Relaxed point defects in Ga2SbP (I-42d)

Each is one defect in a periodic cell, named by the atoms that it adds and removes. Nearby atoms may have rearranged, and its site needn't be the most stable one. Unless it was free, the lattice is the bulk crystal's, which may come from another functional.

Ga in place of one Sb atom (Ga25P12Sb11, charge -1, atomic moments summing to 0.6 μB), loosely relaxed in r2SCAN:
48
Lattice="2.8977 -8.693 -5.7469 2.8977 8.693 -5.7469 8.693 -2.8977 5.7469" pbc="T T T"
Sb 5.784 -2.837 -8.682
Ga 4.36 -4.53 -7.208
Ga 7.255 -1.226 -7.211
Ga 4.346 1.247 -7.198
P 5.809 -5.783 -5.77
Sb 8.702 -2.897 -5.754
P 5.805 0.001 -5.766
Sb 2.9 -2.902 -5.739
P 11.592 -0.004 -5.734
Sb 2.901 2.906 -5.743
Ga 2.924 8.621 -5.721
Ga 4.453 -7.314 -4.474
Ga 12.846 -4.194 -4.452
Ga 7.03 -4.351 -4.319
Ga 4.566 -1.433 -4.312
Ga 10.357 -1.445 -4.294
Ga 7.029 1.45 -4.315
Ga 4.566 4.375 -4.314
P 5.779 -8.68 -2.916
Sb 2.923 -5.81 -2.9
Sb 8.702 -5.802 -2.872
P 5.797 -2.903 -2.88
P 11.578 -2.907 -2.864
Sb 2.891 -0.032 -2.856
Sb 8.689 0.006 -2.871
P 5.792 2.9 -2.882
Sb 8.742 5.782 -2.828
Ga 7.239 -7.482 -1.46
Ga 4.335 1.664 -1.458
Ga 4.335 -4.139 -1.446
Ga 10.142 -4.126 -1.422
Ga 7.244 -1.669 -1.434
Ga 10.148 1.68 -1.443
Ga 7.246 4.114 -1.43
Ga 10.2 -9.987 -1.324
Ga 1.325 -1.574 -1.33
Sb 5.802 -5.8 -0.008
P 2.909 -2.893 -0.009
P 8.687 -2.902 0.007
Sb 5.791 -0.01 0.003
P 8.695 2.88 0.012
Ga 7.47 -4.37 1.447
Ga 4.133 -1.459 1.45
Ga 7.462 1.43 1.447
Ga 9.923 -7.253 1.463
Ga 9.941 -1.456 1.45
P 8.715 -5.798 2.875
P 8.7 -0.039 2.909

Sb in place of one Ga atom (Ga47P24Sb25, charge +2), relaxed in r2SCAN:
96
Lattice="-8.693 -8.693 -5.7469 8.693 -8.693 -5.7469 5.7954 -5.7954 11.4938" pbc="T T T"
Sb 1.617 -15.924 -10.053
Sb -0.138 -14.394 -8.487
Ga -4.347 -12.832 -7.198
Ga 1.401 -18.664 -7.141
Ga 1.499 -12.775 -7.131
P 5.787 -11.596 -5.753
Sb -2.906 -14.473 -5.725
Sb 2.893 -14.489 -5.722
P -0.005 -11.577 -5.737
Sb 2.89 -8.688 -5.74
Ga 4.551 -18.808 -4.322
Ga 1.22 -15.937 -4.294
Ga -1.22 -13.038 -4.304
Ga 4.564 -13.032 -4.292
Ga -4.521 -10.183 -4.349
Ga 6.978 -10.188 -4.254
Ga 1.232 -10.133 -4.298
Ga -1.218 -7.238 -4.308
Ga 4.546 -7.241 -4.31
Sb 2.892 -17.383 -2.868
P -0.002 -14.486 -2.866
P 5.794 -14.485 -2.864
Sb -2.887 -11.596 -2.86
Sb 2.888 -11.592 -2.869
Sb 8.691 -11.608 -2.875
P 0.001 -8.685 -2.869
P 5.77 -8.694 -2.869
Sb -2.885 -5.789 -2.873
Sb 2.888 -5.797 -2.873
P -5.73 -8.786 -2.796
Ga 4.289 -21.44 -1.489
Ga -1.455 -15.713 -1.438
Ga 4.329 -15.705 -1.443
Ga 1.444 -13.256 -1.435
Ga 7.232 -13.258 -1.425
Ga -1.44 -9.914 -1.437
Ga 4.33 -9.934 -1.426
Ga 1.448 -7.461 -1.433
Ga 7.181 -7.525 -1.376
Ga -4.31 -7.416 -1.399
Ga -1.438 -4.126 -1.429
Sb 5.798 -17.357 0
P 2.892 -14.481 0.001
P 8.691 -14.484 0.001
Sb 0.002 -11.583 0.002
Sb 5.793 -11.587 0.005
P -2.885 -8.687 0.004
P 2.893 -8.691 0
P 8.686 -8.698 0.022
Sb -0.004 -5.798 0.002
P 2.899 -2.912 -0.003
Ga 4.084 -18.776 1.375
Ga 1.667 -15.934 1.423
Ga 7.458 -15.914 1.445
Ga -1.676 -13.027 1.414
Ga 4.128 -13.04 1.432
Ga 9.904 -13.028 1.438
Ga 1.668 -10.141 1.433
Ga 4.116 -7.255 1.445
Ga -1.671 -7.232 1.445
Ga 1.662 -4.358 1.432
Ga 7.448 -10.151 1.452
P 2.893 -17.374 2.88
P 8.692 -17.362 2.882
Sb -0.008 -14.479 2.85
Sb 5.791 -14.477 2.877
Sb 11.588 -14.492 2.862
P -2.907 -11.576 2.851
P 2.907 -11.583 2.868
P 8.688 -11.589 2.883
Sb 0.014 -8.681 2.867
Sb 5.793 -8.687 2.876
P 2.896 -5.791 2.872
Ga 4.356 -16.148 4.304
Ga 10.141 -16.134 4.324
Ga 1.482 -12.854 4.267
Ga 7.242 -12.819 4.313
Ga 4.352 -10.359 4.308
Ga -1.497 -10.304 4.263
Ga 10.121 -10.341 4.308
Ga 1.447 -7.013 4.312
Ga 4.343 -4.569 4.305
Sb 2.909 -14.48 5.75
P 5.792 -11.589 5.745
P 11.565 -11.581 5.747
P 0.063 -11.487 5.669
Sb 2.905 -8.682 5.736
P 5.79 -5.791 5.743
Sb 8.682 -8.681 5.753
Sb 2.908 -2.908 5.76
Ga 1.272 -10.09 7.225
Ga 7.028 -10.146 7.175
Ga 4.572 -7.24 7.18
P 5.795 -8.696 8.615
Ga 7.299 -7.5 10.009
Sb 5.664 -5.879 11.369

Ga in place of one Sb atom (Ga49P24Sb23, charge -2), relaxed in r2SCAN:
96
Lattice="-8.693 -8.693 -5.7469 8.693 -8.693 -5.7469 5.7954 -5.7954 11.4938" pbc="T T T"
Ga 1.57 -16.088 -10.197
Sb 0.027 -14.517 -8.664
Ga 1.453 -18.63 -7.211
Ga -4.363 -12.807 -7.17
Ga 1.427 -12.842 -7.208
Sb -2.892 -14.488 -5.755
Sb 2.902 -20.278 -5.741
Sb 2.896 -14.487 -5.749
P 0.003 -11.592 -5.744
P 5.808 -11.576 -5.738
Sb -2.91 -8.694 -5.746
Sb 2.918 -8.694 -5.746
Ga 7.123 -9.994 -4.458
Ga 4.591 -18.84 -4.308
Ga 1.233 -15.944 -4.318
Ga -1.236 -13.038 -4.307
Ga 4.574 -13.027 -4.329
Ga -4.589 -10.143 -4.303
Ga 1.238 -10.133 -4.316
Ga -1.241 -7.245 -4.317
Ga 4.589 -7.237 -4.299
Sb 2.903 -17.391 -2.876
P 0.004 -14.491 -2.871
P 5.8 -14.479 -2.877
Sb -2.897 -11.583 -2.872
Sb 2.904 -11.586 -2.877
Sb 8.663 -11.558 -2.917
P -5.8 -8.676 -2.874
P 0.005 -8.687 -2.872
P 5.806 -8.712 -2.878
Sb -2.902 -5.794 -2.875
Sb 2.9 -5.789 -2.879
Ga 7.273 -13.239 -1.459
Ga 7.247 -7.456 -1.464
Ga -1.449 -15.716 -1.422
Ga 4.359 -15.723 -1.441
Ga 1.457 -13.252 -1.44
Ga -1.44 -9.924 -1.432
Ga 4.352 -9.902 -1.441
Ga -4.35 -7.474 -1.444
Ga 1.45 -7.445 -1.435
Ga -1.456 -4.107 -1.45
Ga 4.496 -21.609 -1.295
P 2.911 -20.294 -0.014
Sb 5.789 -17.4 0.008
P -2.893 -14.485 0.017
P 2.903 -14.493 -0.003
P 8.693 -14.488 0
Sb 0.004 -11.595 0.01
Sb 5.798 -11.588 -0.006
P -2.886 -8.682 0.001
P 2.893 -8.686 0.007
P 8.693 -8.697 -0.013
Sb 0.006 -5.775 0.002
P 2.881 -2.881 -0.01
Ga 7.463 -15.948 1.428
Ga 9.95 -13.063 1.449
Ga 4.132 -13.036 1.433
Ga 1.664 -10.137 1.442
Ga 7.466 -10.141 1.432
Ga -1.653 -7.232 1.432
Ga 4.132 -7.233 1.438
Ga 1.675 -4.318 1.449
Ga 4.116 -18.856 1.45
Ga 1.651 -15.916 1.457
Ga -1.656 -13.039 1.469
P 2.892 -17.385 2.879
P 8.692 -17.393 2.874
Sb -0.028 -14.52 2.915
Sb 5.794 -14.498 2.871
Sb 11.623 -14.458 2.917
P -2.909 -11.596 2.883
P 2.898 -11.593 2.875
P 8.703 -11.593 2.871
Sb -0.001 -8.689 2.883
Sb 5.799 -8.691 2.874
P 2.904 -5.788 2.882
Ga 4.339 -16.157 4.317
Ga 10.168 -16.164 4.294
Ga 1.42 -12.818 4.302
Ga 7.255 -12.833 4.305
Ga -1.445 -10.379 4.307
Ga 4.345 -10.357 4.31
Ga 10.151 -10.367 4.324
Ga 1.459 -7.028 4.316
Ga 4.357 -4.561 4.322
Ga -2.896 -14.486 5.747
P 5.799 -11.6 5.736
P -0.016 -11.606 5.76
Sb 2.908 -8.689 5.762
Sb 8.692 -8.693 5.757
Ga 1.217 -10.152 7.168
Ga 7.007 -10.136 7.189
Ga 4.563 -7.241 7.214
P 5.815 -8.687 8.63
Ga 7.098 -7.363 10.197
